Relaxed structures from a DFT study of interstitial Si at the C core of the basal 90° Shockley partial in SiC (P63mc)

They can include metastable forms and reference structures, such as a clean host or a free molecule. Learned potentials proposed many of the starting structures, and made any amorphous part.

The defect in the perfect supercell (C448Si449, charge +1, net moment 1 μB), relaxed in r2SCAN:
897
Lattice="18.6574 -20.1532 -1.5388 18.6574 20.1532 1.5388 0 0 12.3107" pbc="T T T"
Si 3.565 -2.507 -0.089
Si 17.763 -17.605 -0.002
C 17.768 -15.72 -0.003
Si 15.988 -15.103 -0.003
Si 21.328 -15.094 -0.004
C 15.99 -13.219 -0.002
C 21.324 -13.212 -0.003
Si 14.212 -12.59 -0.001
Si 19.545 -12.583 -0.003
Si 24.879 -12.586 -0.001
C 14.213 -10.697 -0.001
C 19.545 -10.692 -0.002
C 24.876 -10.694 0
Si 10.66 -10.078 0
Si 15.99 -10.072 -0.001
Si 21.322 -10.069 -0.001
Si 26.653 -10.074 0.002
C 10.66 -8.189 0
C 15.99 -8.185 -0.001
C 21.322 -8.183 0
C 26.652 -8.186 0.003
Si 7.109 -7.563 0
Si 12.437 -7.556 -0.001
Si 17.767 -7.553 -0.001
Si 23.098 -7.553 0.001
Si 28.428 -7.558 0.006
C 7.106 -5.666 -0.002
C 12.436 -5.662 -0.001
C 17.767 -5.66 0
C 23.099 -5.66 0.002
C 28.429 -5.663 0.007
Si 5.334 -5.045 -0.009
Si 10.661 -5.039 -0.002
Si 15.991 -5.038 -0.001
Si 21.321 -5.037 0.001
Si 26.651 -5.038 0.005
Si 31.979 -5.043 0.01
C 5.334 -3.153 -0.014
C 10.66 -3.151 -0.003
C 15.991 -3.15 -0.001
C 26.653 -3.15 0.004
C 31.986 -3.152 0.01
C 21.322 -3.15 0.001
Si 8.886 -2.519 -0.005
Si 14.215 -2.52 -0.001
Si 19.545 -2.52 0.001
Si 24.875 -2.519 0.003
Si 30.205 -2.52 0.006
C 3.589 -0.582 -0.015
C 8.886 -0.623 -0.006
C 14.215 -0.626 -0.001
C 19.546 -0.626 0.001
C 24.878 -0.626 0.002
C 30.209 -0.625 0.003
C 35.545 -0.607 0.001
Si 15.993 -0.004 0
Si 21.323 -0.004 0.002
Si 26.653 -0.002 0.003
Si 31.983 0.002 0.003
Si 18.654 -20.147 1.538
C 18.659 -18.256 1.53
Si 20.435 -17.603 1.539
C 15.104 -15.736 1.535
C 20.434 -15.719 1.535
Si 18.656 -15.097 1.536
C 13.326 -13.225 1.538
C 18.657 -13.214 1.536
C 23.99 -13.214 1.539
Si 16.878 -12.586 1.537
Si 22.213 -12.584 1.537
C 11.549 -10.701 1.539
C 16.879 -10.695 1.537
C 22.211 -10.692 1.538
Si 13.325 -10.075 1.538
Si 18.656 -10.07 1.537
Si 23.988 -10.071 1.539
C 7.994 -8.191 1.54
C 13.325 -8.187 1.538
C 18.656 -8.184 1.538
C 23.987 -8.184 1.54
C 29.316 -8.19 1.545
Si 9.772 -7.558 1.538
Si 15.102 -7.555 1.538
Si 20.433 -7.553 1.539
Si 25.763 -7.555 1.542
C 9.77 -5.663 1.537
C 15.102 -5.661 1.538
C 20.433 -5.66 1.54
C 25.764 -5.661 1.543
C 31.094 -5.666 1.549
Si 7.995 -5.039 1.536
Si 13.326 -5.038 1.538
Si 18.656 -5.037 1.539
Si 23.987 -5.037 1.541
Si 29.315 -5.04 1.546
C 13.326 -3.151 1.537
C 29.318 -3.151 1.545
C 7.991 -3.149 1.533
C 18.657 -3.15 1.539
C 23.988 -3.15 1.541
Si 6.216 -2.514 1.525
Si 11.55 -2.519 1.536
Si 16.88 -2.52 1.538
Si 22.211 -2.519 1.54
Si 27.54 -2.52 1.543
C 6.224 -0.617 1.531
C 11.55 -0.625 1.536
C 16.881 -0.626 1.539
C 22.212 -0.626 1.54
C 27.543 -0.625 1.542
C 32.875 -0.626 1.542
C 0.914 -0.416 1.492
Si 8.005 0.004 1.534
Si 13.328 -0.003 1.537
Si 18.658 -0.004 1.54
Si 23.988 -0.003 1.541
Si 29.318 -0.001 1.542
Si 34.646 0.006 1.544
Si 2.742 0.136 1.543
C 8 1.894 1.535
C 13.327 1.886 1.538
C 18.658 1.884 1.54
C 23.989 1.885 1.541
C 29.32 1.887 1.54
C 34.652 1.893 1.537
C 2.694 1.974 1.53
Si 9.778 2.522 1.537
Si 15.104 2.514 1.54
Si 20.435 2.513 1.541
Si 25.765 2.516 1.54
Si 31.094 2.521 1.539
Si 4.474 2.568 1.532
C 4.455 4.446 1.534
C 9.775 4.416 1.539
C 15.103 4.408 1.541
C 20.434 4.407 1.542
C 25.766 4.411 1.54
C 31.096 4.414 1.538
Si 8.001 5.046 1.538
Si 13.327 5.033 1.54
Si 18.657 5.028 1.542
Si 23.989 5.031 1.541
Si 29.318 5.038 1.539
C 7.997 6.932 1.539
C 13.325 6.921 1.542
C 18.656 6.916 1.544
C 23.989 6.92 1.541
C 29.319 6.926 1.539
Si 16.878 7.544 1.544
Si 22.212 7.545 1.542
Si 11.549 7.555 1.541
Si 27.541 7.555 1.54
C 11.547 9.45 1.542
C 16.877 9.44 1.546
C 22.212 9.44 1.543
C 27.541 9.45 1.54
Si 13.323 10.069 1.545
Si 18.655 10.053 1.546
Si 23.99 10.063 1.542
C 18.655 11.945 1.549
C 13.323 11.959 1.547
C 23.989 11.953 1.541
Si 15.098 12.583 1.549
Si 20.438 12.555 1.536
C 20.449 14.45 1.515
Si 32.864 -2.521 1.551
C 15.101 14.482 1.552
Si 18.664 15.025 1.552
C 18.658 16.977 1.558
Si 16.87 17.649 1.561
Si 20.109 18.324 2.108
Si 17.768 -17.623 3.07
C 17.768 -15.731 3.072
Si 15.99 -15.108 3.074
Si 21.325 -15.101 3.075
C 15.991 -13.222 3.075
C 21.324 -13.216 3.075
Si 14.213 -12.592 3.076
Si 19.546 -12.584 3.075
Si 24.879 -12.587 3.078
C 14.214 -10.698 3.076
C 19.546 -10.693 3.076
C 24.876 -10.695 3.078
Si 10.661 -10.078 3.078
Si 15.99 -10.072 3.076
Si 21.322 -10.069 3.077
Si 26.653 -10.074 3.08
C 10.66 -8.189 3.077
C 15.99 -8.185 3.077
C 21.322 -8.183 3.078
C 26.652 -8.186 3.081
Si 7.107 -7.561 3.078
Si 12.437 -7.557 3.076
Si 17.767 -7.553 3.077
Si 23.099 -7.553 3.079
Si 28.428 -7.558 3.083
C 7.101 -5.662 3.075
C 12.436 -5.662 3.076
C 17.767 -5.66 3.078
C 23.099 -5.66 3.08
C 28.429 -5.663 3.084
Si 5.326 -5.042 3.077
Si 10.66 -5.039 3.075
Si 15.991 -5.038 3.077
Si 21.322 -5.037 3.079
Si 26.651 -5.038 3.082
Si 31.975 -5.045 3.09
C 10.659 -3.15 3.074
C 15.991 -3.15 3.077
C 26.653 -3.15 3.082
C 31.98 -3.154 3.088
C 5.313 -3.147 3.062
C 21.323 -3.15 3.079
Si 3.547 -2.503 3.085
Si 8.885 -2.518 3.071
Si 14.216 -2.52 3.076
Si 19.546 -2.52 3.078
Si 24.875 -2.519 3.08
Si 30.202 -2.521 3.084
C 3.552 -0.605 3.065
C 8.887 -0.623 3.073
C 14.215 -0.626 3.076
C 19.546 -0.626 3.079
C 24.877 -0.626 3.08
C 30.208 -0.626 3.081
C 35.547 -0.641 3.074
Si 5.345 0.012 3.07
Si 10.665 0 3.075
Si 15.993 -0.004 3.078
Si 21.323 -0.004 3.079
Si 26.653 -0.002 3.08
Si 31.982 0 3.081
C 5.336 1.9 3.071
C 10.663 1.888 3.076
C 15.992 1.884 3.079
C 21.324 1.884 3.08
C 26.654 1.886 3.079
C 31.985 1.888 3.077
Si 7.117 2.528 3.075
Si 12.44 2.517 3.078
Si 17.769 2.513 3.079
Si 23.1 2.514 3.08
Si 28.43 2.518 3.079
Si 33.758 2.524 3.076
C 7.111 4.421 3.076
C 12.438 4.411 3.079
C 17.768 4.407 3.081
C 23.1 4.409 3.08
C 28.431 4.412 3.078
Si 10.663 5.037 3.078
Si 15.991 5.029 3.08
Si 21.323 5.028 3.08
Si 26.654 5.035 3.079
Si 31.982 5.041 3.076
Si 5.338 5.056 3.078
C 10.661 6.926 3.079
C 15.989 6.917 3.082
C 21.323 6.917 3.081
C 26.654 6.923 3.079
Si 14.212 7.547 3.082
Si 19.545 7.542 3.083
Si 8.885 7.561 3.079
Si 24.877 7.55 3.08
Si 30.206 7.558 3.078
C 14.209 9.442 3.084
C 19.544 9.438 3.086
C 24.877 9.446 3.081
C 8.883 9.454 3.08
Si 10.659 10.074 3.082
Si 15.984 10.054 3.086
Si 21.323 10.054 3.083
Si 26.653 10.072 3.079
C 15.981 11.943 3.089
C 21.322 11.947 3.084
Si 17.755 12.547 3.093
Si 12.434 12.591 3.086
Si 23.104 12.575 3.08
C 17.744 14.442 3.111
C 23.102 14.477 3.076
Si 21.317 15.025 3.073
Si 15.975 15.097 3.094
C 15.993 16.995 3.095
C 21.312 16.978 3.077
Si 19.416 16.663 3.306
Si 18.652 -20.151 4.606
C 18.658 -18.262 4.604
Si 20.434 -17.624 4.609
C 15.103 -15.737 4.611
C 20.434 -15.731 4.611
Si 18.657 -15.103 4.609
C 13.326 -13.225 4.615
C 18.658 -13.218 4.612
C 23.989 -13.221 4.615
Si 16.879 -12.588 4.613
Si 22.213 -12.586 4.614
C 11.549 -10.701 4.616
C 16.88 -10.696 4.615
C 22.211 -10.694 4.615
Si 13.325 -10.075 4.615
Si 18.656 -10.07 4.614
Si 23.988 -10.071 4.617
C 7.994 -8.19 4.616
C 13.325 -8.187 4.615
C 18.656 -8.184 4.616
C 23.987 -8.184 4.618
C 29.315 -8.19 4.623
Si 9.772 -7.558 4.615
Si 15.102 -7.555 4.615
Si 20.433 -7.553 4.617
Si 25.763 -7.555 4.62
C 9.77 -5.663 4.614
C 15.102 -5.661 4.615
C 20.433 -5.66 4.617
C 25.764 -5.661 4.621
C 31.091 -5.667 4.629
Si 7.995 -5.04 4.613
Si 13.326 -5.039 4.615
Si 18.656 -5.037 4.617
Si 23.987 -5.037 4.619
Si 29.313 -5.04 4.624
C 13.326 -3.151 4.614
C 18.657 -3.15 4.617
C 29.317 -3.151 4.624
C 7.991 -3.15 4.607
C 23.988 -3.15 4.619
Si 6.218 -2.517 4.606
Si 11.551 -2.519 4.612
Si 16.88 -2.52 4.616
Si 22.211 -2.519 4.618
Si 27.539 -2.52 4.621
Si 32.853 -2.524 4.636
C 0.888 -0.64 4.6
C 6.22 -0.621 4.607
C 11.551 -0.625 4.613
C 16.881 -0.626 4.616
C 22.212 -0.626 4.618
C 27.542 -0.625 4.619
C 32.874 -0.628 4.619
Si 2.663 0.008 4.612
Si 8.001 0.002 4.611
Si 13.329 -0.003 4.615
Si 18.658 -0.004 4.617
Si 23.988 -0.003 4.619
Si 29.317 -0.001 4.619
Si 34.649 -0.001 4.619
C 2.664 1.895 4.607
C 7.998 1.89 4.613
C 13.327 1.885 4.616
C 18.658 1.884 4.618
C 23.989 1.885 4.618
C 29.319 1.887 4.617
C 34.651 1.887 4.611
Si 4.446 2.53 4.611
Si 9.777 2.52 4.615
Si 15.104 2.514 4.617
Si 20.435 2.513 4.619
Si 25.765 2.516 4.618
Si 31.094 2.52 4.616
C 4.443 4.423 4.611
C 9.774 4.414 4.617
C 15.103 4.408 4.619
C 20.434 4.407 4.619
C 25.766 4.411 4.618
C 31.095 4.414 4.615
Si 7.999 5.042 4.616
Si 13.326 5.032 4.618
Si 18.657 5.027 4.62
Si 23.989 5.031 4.619
Si 29.318 5.037 4.616
C 7.997 6.93 4.617
C 13.324 6.92 4.62
C 18.656 6.916 4.622
C 23.989 6.92 4.619
C 29.318 6.926 4.616
Si 16.878 7.542 4.622
Si 22.212 7.545 4.621
Si 11.548 7.554 4.619
Si 27.541 7.555 4.617
C 11.546 9.449 4.62
C 16.875 9.436 4.625
C 22.212 9.44 4.622
C 27.541 9.45 4.617
Si 18.653 10.048 4.629
Si 13.321 10.067 4.623
Si 23.989 10.065 4.62
C 18.647 11.939 4.639
C 13.321 11.957 4.626
C 23.987 11.957 4.62
Si 20.433 12.547 4.633
Si 15.095 12.578 4.63
C 20.422 14.442 4.649
C 15.097 14.478 4.636
Si 18.593 14.946 4.731
Si 16.834 17.617 4.656
C 18.543 16.877 4.813
Si 17.764 -17.617 6.138
C 17.767 -15.727 6.144
Si 15.989 -15.106 6.149
Si 21.325 -15.103 6.148
C 5.33 -3.15 6.143
C 10.662 -3.151 6.149
Si 3.555 -2.519 6.144
Si 8.888 -2.519 6.146
C 3.554 -0.623 6.142
C 8.886 -0.624 6.148
Si 5.334 0.005 6.146
C 5.331 1.892 6.148
C 21.311 16.996 6.147
C 15.991 -13.221 6.152
C 21.324 -13.218 6.151
Si 14.213 -12.591 6.153
Si 19.547 -12.584 6.15
Si 24.878 -12.589 6.153
C 14.214 -10.698 6.154
C 19.546 -10.693 6.153
C 24.876 -10.696 6.155
Si 10.661 -10.078 6.155
Si 15.99 -10.072 6.153
Si 21.323 -10.069 6.154
Si 26.652 -10.075 6.157
C 10.66 -8.189 6.154
C 15.99 -8.185 6.154
C 21.322 -8.183 6.155
C 26.651 -8.187 6.159
Si 7.108 -7.561 6.155
Si 12.437 -7.557 6.154
Si 17.767 -7.553 6.154
Si 23.098 -7.553 6.157
Si 28.427 -7.558 6.161
C 7.106 -5.664 6.152
C 12.437 -5.662 6.153
C 17.767 -5.66 6.155
C 23.099 -5.66 6.158
C 28.428 -5.663 6.163
Si 5.332 -5.042 6.153
Si 10.662 -5.039 6.152
Si 15.991 -5.038 6.154
Si 21.322 -5.037 6.157
Si 26.651 -5.038 6.16
Si 31.97 -5.044 6.172
C 15.991 -3.15 6.154
C 26.653 -3.15 6.16
C 31.973 -3.154 6.172
C 21.323 -3.15 6.157
Si 14.215 -2.52 6.153
Si 19.546 -2.52 6.156
Si 24.875 -2.519 6.158
Si 30.199 -2.52 6.165
C 14.216 -0.626 6.154
C 19.546 -0.626 6.156
C 24.877 -0.626 6.158
C 30.207 -0.625 6.158
C 35.537 -0.629 6.155
Si 10.665 -0.001 6.151
Si 15.993 -0.004 6.155
Si 21.323 -0.004 6.157
Si 26.653 -0.002 6.158
Si 31.981 0 6.158
C 10.662 1.887 6.153
C 15.992 1.884 6.156
C 21.324 1.884 6.157
C 26.654 1.886 6.157
C 31.984 1.888 6.154
Si 7.111 2.524 6.151
Si 12.44 2.517 6.155
Si 17.769 2.513 6.157
Si 23.1 2.514 6.157
Si 28.43 2.518 6.156
Si 33.758 2.523 6.15
C 7.108 4.417 6.153
C 12.438 4.411 6.157
C 17.768 4.407 6.159
C 23.101 4.408 6.157
C 28.431 4.412 6.155
Si 5.333 5.046 6.152
Si 10.663 5.037 6.156
Si 15.991 5.028 6.159
Si 21.323 5.028 6.158
Si 26.653 5.035 6.156
Si 31.982 5.04 6.153
C 10.661 6.925 6.157
C 15.989 6.917 6.161
C 21.323 6.916 6.16
C 26.654 6.923 6.156
Si 14.211 7.546 6.16
Si 19.546 7.541 6.162
Si 8.885 7.559 6.156
Si 24.877 7.551 6.158
Si 30.206 7.558 6.155
C 14.207 9.439 6.162
C 19.545 9.435 6.166
C 24.877 9.447 6.158
C 8.883 9.453 6.157
Si 10.659 10.074 6.16
Si 15.981 10.051 6.165
Si 21.324 10.053 6.165
Si 26.653 10.073 6.156
C 15.974 11.937 6.171
C 21.324 11.942 6.168
Si 17.746 12.534 6.197
Si 12.432 12.59 6.165
Si 23.1 12.584 6.159
C 17.72 14.411 6.243
C 23.096 14.484 6.155
Si 15.963 15.094 6.188
Si 21.323 15.097 6.168
C 15.963 16.988 6.188
Si 19.538 17.618 6.207
Si 18.644 -20.121 7.657
C 18.652 -18.238 7.675
Si 20.433 -17.613 7.679
C 15.102 -15.733 7.689
C 20.434 -15.724 7.687
Si 18.656 -15.095 7.681
C 13.325 -13.224 7.693
C 18.657 -13.213 7.688
C 23.989 -13.219 7.691
Si 16.878 -12.586 7.69
Si 22.213 -12.584 7.689
C 11.548 -10.7 7.694
C 16.879 -10.694 7.692
C 22.211 -10.693 7.692
Si 13.325 -10.074 7.693
Si 18.656 -10.07 7.692
Si 23.988 -10.071 7.693
C 7.996 -8.191 7.693
C 13.325 -8.187 7.693
C 18.656 -8.184 7.693
C 23.987 -8.184 7.695
C 29.315 -8.19 7.701
Si 9.774 -7.559 7.693
Si 15.102 -7.555 7.693
Si 20.433 -7.553 7.694
Si 25.763 -7.555 7.697
C 9.774 -5.664 7.691
C 15.102 -5.661 7.693
C 20.433 -5.66 7.695
C 25.764 -5.661 7.699
C 31.089 -5.666 7.709
Si 8 -5.041 7.69
Si 13.326 -5.039 7.692
Si 18.656 -5.037 7.694
Si 23.987 -5.037 7.697
Si 29.313 -5.04 7.704
C 8.003 -3.151 7.684
C 13.326 -3.151 7.692
C 18.657 -3.15 7.694
C 29.316 -3.151 7.704
C 23.988 -3.15 7.697
Si 6.233 -2.518 7.679
Si 11.551 -2.52 7.69
Si 16.88 -2.52 7.694
Si 22.211 -2.519 7.696
Si 27.539 -2.519 7.7
Si 32.867 -2.521 7.706
C 0.89 -0.623 7.68
C 6.224 -0.622 7.682
C 11.551 -0.625 7.69
C 16.881 -0.626 7.694
C 22.212 -0.626 7.696
C 27.542 -0.625 7.697
C 32.871 -0.626 7.696
Si 2.668 0.006 7.681
Si 8.002 0.002 7.686
Si 13.329 -0.003 7.692
Si 18.658 -0.004 7.695
Si 23.988 -0.003 7.696
Si 29.317 -0.001 7.697
Si 34.643 0.003 7.691
C 2.666 1.894 7.685
C 7.998 1.89 7.689
C 13.327 1.885 7.694
C 18.658 1.884 7.696
C 23.989 1.885 7.696
C 29.319 1.887 7.695
C 34.648 1.892 7.688
Si 4.445 2.527 7.687
Si 9.776 2.52 7.692
Si 15.104 2.514 7.695
Si 20.435 2.513 7.696
Si 25.765 2.516 7.696
Si 31.093 2.521 7.693
C 4.443 4.421 7.69
C 9.773 4.414 7.694
C 15.103 4.408 7.697
C 20.434 4.407 7.697
C 25.766 4.41 7.695
C 31.095 4.414 7.692
Si 7.998 5.042 7.692
Si 13.327 5.032 7.696
Si 18.657 5.027 7.698
Si 23.989 5.031 7.696
Si 29.318 5.037 7.694
C 7.996 6.929 7.694
C 13.325 6.92 7.699
C 18.656 6.915 7.7
C 23.989 6.919 7.697
C 29.318 6.926 7.694
Si 16.878 7.543 7.7
Si 22.213 7.544 7.699
Si 11.549 7.554 7.697
Si 27.542 7.555 7.695
C 11.546 9.449 7.699
C 16.877 9.438 7.704
C 22.213 9.439 7.701
C 27.541 9.45 7.694
Si 18.658 10.049 7.709
Si 13.321 10.067 7.701
Si 23.989 10.067 7.697
C 18.658 11.935 7.719
C 13.319 11.957 7.705
C 23.988 11.959 7.696
Si 15.092 12.581 7.711
Si 20.431 12.575 7.703
C 15.086 14.478 7.721
C 20.427 14.476 7.7
Si 18.648 15.093 7.733
C 18.647 16.988 7.729
Si 16.87 17.627 7.714
Si 17.755 -17.586 9.202
C 17.764 -15.708 9.218
Si 15.985 -15.099 9.226
Si 21.327 -15.094 9.223
C 15.988 -13.216 9.23
C 21.324 -13.212 9.228
Si 14.211 -12.589 9.231
Si 19.546 -12.583 9.228
Si 24.879 -12.586 9.229
C 14.213 -10.696 9.232
C 19.545 -10.692 9.231
C 24.876 -10.694 9.232
Si 10.661 -10.078 9.233
Si 15.99 -10.071 9.231
Si 21.322 -10.069 9.231
Si 26.653 -10.074 9.234
C 10.66 -8.189 9.232
C 15.99 -8.185 9.232
C 21.322 -8.183 9.233
C 26.652 -8.186 9.237
Si 7.11 -7.562 9.232
Si 12.437 -7.557 9.232
Si 17.767 -7.553 9.232
Si 23.098 -7.553 9.234
Si 28.427 -7.558 9.239
C 7.111 -5.666 9.228
C 12.437 -5.663 9.231
C 17.767 -5.66 9.233
C 23.099 -5.66 9.235
C 28.427 -5.663 9.242
Si 5.34 -5.044 9.226
Si 10.662 -5.04 9.23
Si 15.991 -5.038 9.232
Si 21.322 -5.037 9.234
Si 26.65 -5.038 9.239
Si 31.979 -5.042 9.246
C 5.352 -3.151 9.213
C 10.663 -3.151 9.229
C 15.991 -3.15 9.232
C 26.652 -3.15 9.238
C 31.986 -3.152 9.247
C 21.322 -3.15 9.234
Si 3.583 -2.53 9.186
Si 8.89 -2.519 9.225
Si 14.215 -2.52 9.231
Si 19.545 -2.52 9.234
Si 24.875 -2.519 9.236
Si 30.205 -2.52 9.241
C 3.563 -0.627 9.212
C 8.888 -0.624 9.225
C 14.215 -0.626 9.232
C 19.546 -0.626 9.234
C 24.877 -0.626 9.235
C 30.208 -0.625 9.237
C 35.537 -0.619 9.23
Si 5.34 0.006 9.22
Si 10.666 -0.001 9.228
Si 15.993 -0.004 9.233
Si 21.323 -0.004 9.235
Si 26.653 -0.002 9.236
Si 31.981 0.001 9.234
C 5.334 1.894 9.226
C 10.663 1.888 9.23
C 15.992 1.884 9.234
C 21.324 1.884 9.235
C 26.654 1.886 9.235
C 31.984 1.889 9.232
Si 7.113 2.525 9.228
Si 12.441 2.517 9.232
Si 17.769 2.513 9.235
Si 23.1 2.514 9.235
Si 28.43 2.518 9.234
Si 33.755 2.527 9.226
C 7.109 4.419 9.23
C 12.438 4.411 9.234
C 17.768 4.407 9.236
C 23.101 4.408 9.235
C 28.431 4.413 9.233
Si 5.335 5.048 9.227
Si 10.663 5.037 9.233
Si 15.991 5.029 9.236
Si 21.323 5.027 9.236
Si 26.654 5.035 9.234
Si 31.981 5.042 9.23
C 10.661 6.926 9.235
C 15.99 6.918 9.238
C 21.324 6.915 9.237
C 26.654 6.923 9.234
Si 14.213 7.55 9.237
Si 19.547 7.541 9.24
Si 8.885 7.56 9.233
Si 24.878 7.551 9.235
Si 30.206 7.559 9.232
C 14.212 9.445 9.239
C 19.548 9.435 9.244
C 24.878 9.446 9.235
C 8.883 9.454 9.235
Si 10.659 10.075 9.237
Si 15.988 10.063 9.242
Si 21.324 10.06 9.239
Si 26.654 10.072 9.233
C 15.987 11.954 9.246
C 21.323 11.951 9.238
Si 12.432 12.591 9.243
Si 23.1 12.587 9.235
C 23.099 14.486 9.231
Si 21.323 15.106 9.232
C 21.323 16.999 9.21
Si 19.547 17.631 9.243
Si 17.764 12.577 9.251
C 17.762 14.475 9.263
Si 15.985 15.106 9.253
C 15.988 16.998 9.253
Si 18.611 -20.019 10.709
C 18.647 -18.181 10.741
C 0.88 -0.581 10.733
Si 2.683 0.035 10.738
Si 20.443 -17.588 10.753
C 15.105 -15.733 10.768
C 20.437 -15.709 10.763
Si 18.655 -15.094 10.764
C 13.326 -13.224 10.771
C 18.656 -13.212 10.768
C 23.991 -13.213 10.768
Si 16.877 -12.585 10.769
Si 22.213 -12.583 10.768
C 11.548 -10.7 10.772
C 16.879 -10.694 10.77
C 22.211 -10.692 10.77
Si 13.325 -10.074 10.771
Si 18.656 -10.069 10.77
Si 23.988 -10.071 10.771
C 7.995 -8.192 10.772
C 13.325 -8.187 10.771
C 18.656 -8.183 10.771
C 23.987 -8.184 10.773
C 29.317 -8.189 10.778
Si 9.773 -7.559 10.771
Si 15.102 -7.555 10.771
Si 20.433 -7.553 10.772
Si 25.763 -7.555 10.775
C 9.772 -5.664 10.77
C 15.102 -5.661 10.771
C 20.433 -5.66 10.773
C 25.763 -5.661 10.777
C 31.093 -5.666 10.783
Si 7.998 -5.041 10.768
Si 13.326 -5.039 10.771
Si 18.656 -5.037 10.772
Si 23.986 -5.037 10.775
Si 29.315 -5.04 10.78
C 8.001 -3.151 10.765
C 13.326 -3.151 10.77
C 29.319 -3.151 10.779
C 18.657 -3.15 10.772
C 23.988 -3.15 10.775
Si 6.231 -2.517 10.757
Si 11.551 -2.52 10.769
Si 16.88 -2.52 10.771
Si 22.21 -2.519 10.774
Si 27.54 -2.519 10.777
Si 32.874 -2.519 10.783
C 6.228 -0.619 10.759
C 11.55 -0.625 10.768
C 16.88 -0.626 10.772
C 22.212 -0.626 10.774
C 27.543 -0.625 10.775
C 32.875 -0.623 10.775
Si 8.006 0.004 10.763
Si 13.328 -0.003 10.77
Si 18.658 -0.004 10.773
Si 23.988 -0.003 10.774
Si 29.318 -0.001 10.775
Si 34.643 0.01 10.763
C 2.671 1.913 10.759
C 8.001 1.893 10.766
C 13.327 1.885 10.771
C 18.658 1.884 10.774
C 23.989 1.885 10.774
C 29.32 1.887 10.773
C 34.649 1.898 10.765
Si 4.454 2.54 10.763
Si 9.779 2.522 10.768
Si 15.104 2.514 10.773
Si 20.434 2.513 10.774
Si 25.765 2.516 10.774
Si 31.094 2.521 10.771
C 4.446 4.43 10.767
C 9.775 4.415 10.771
C 15.103 4.408 10.774
C 20.434 4.407 10.775
C 25.766 4.411 10.773
C 31.096 4.415 10.771
Si 8.001 5.045 10.768
Si 13.327 5.033 10.774
Si 18.657 5.027 10.775
Si 23.989 5.031 10.774
Si 29.318 5.038 10.772
C 7.997 6.932 10.77
C 13.325 6.922 10.775
C 18.656 6.916 10.777
C 23.99 6.92 10.774
C 29.319 6.926 10.772
Si 16.879 7.546 10.777
Si 22.213 7.545 10.775
Si 11.549 7.555 10.774
Si 27.542 7.555 10.773
C 16.878 9.441 10.78
C 22.214 9.44 10.775
C 11.548 9.45 10.776
C 27.541 9.45 10.772
Si 13.324 10.07 10.778
Si 18.656 10.057 10.78
Si 23.99 10.066 10.773
C 18.656 11.947 10.784
C 13.324 11.961 10.781
C 23.99 11.956 10.771
Si 15.098 12.588 10.784
Si 20.432 12.575 10.773
C 15.101 14.486 10.791
C 20.43 14.47 10.765
Si 18.66 15.104 10.786
C 18.662 16.997 10.783
Si 16.887 17.636 10.784
C 21.373 16.953 12.225
Si 5.37 0.032 12.298
Si 10.665 0 12.307
C 5.347 1.916 12.304
C 10.663 1.888 12.308
C 15.992 1.884 12.312
C 21.323 1.884 12.313
C 26.655 1.886 12.312
C 31.986 1.889 12.31
Si 7.123 2.536 12.304
Si 12.441 2.517 12.31
Si 17.769 2.513 12.313
Si 23.1 2.514 12.313
Si 28.43 2.518 12.312
Si 33.759 2.527 12.307
C 7.115 4.426 12.307
C 12.438 4.411 12.312
C 17.768 4.407 12.314
C 23.101 4.409 12.313
C 28.431 4.413 12.311
Si 10.663 5.038 12.311
Si 15.991 5.03 12.313
Si 21.323 5.029 12.313
Si 26.654 5.035 12.312
Si 31.982 5.042 12.309
Si 5.34 5.058 12.304
C 10.661 6.926 12.312
C 15.99 6.918 12.315
C 21.323 6.917 12.314
C 26.654 6.923 12.312
Si 19.546 7.543 12.316
Si 8.885 7.561 12.311
Si 14.213 7.55 12.315
Si 24.877 7.55 12.312
Si 30.206 7.559 12.31
C 14.212 9.446 12.317
C 19.546 9.438 12.318
C 24.877 9.446 12.312
C 8.883 9.454 12.312
Si 10.659 10.075 12.314
Si 15.988 10.062 12.318
Si 21.325 10.056 12.312
Si 26.654 10.072 12.311
C 21.326 11.944 12.309
C 15.988 11.954 12.322
Si 12.434 12.592 12.319
Si 17.764 12.572 12.319
Si 23.106 12.579 12.31
C 17.765 14.474 12.322
C 23.112 14.472 12.305
Si 15.989 15.109 12.328
Si 21.344 15.084 12.279
C 16.007 17.004 12.331
Si 19.618 17.648 12.269
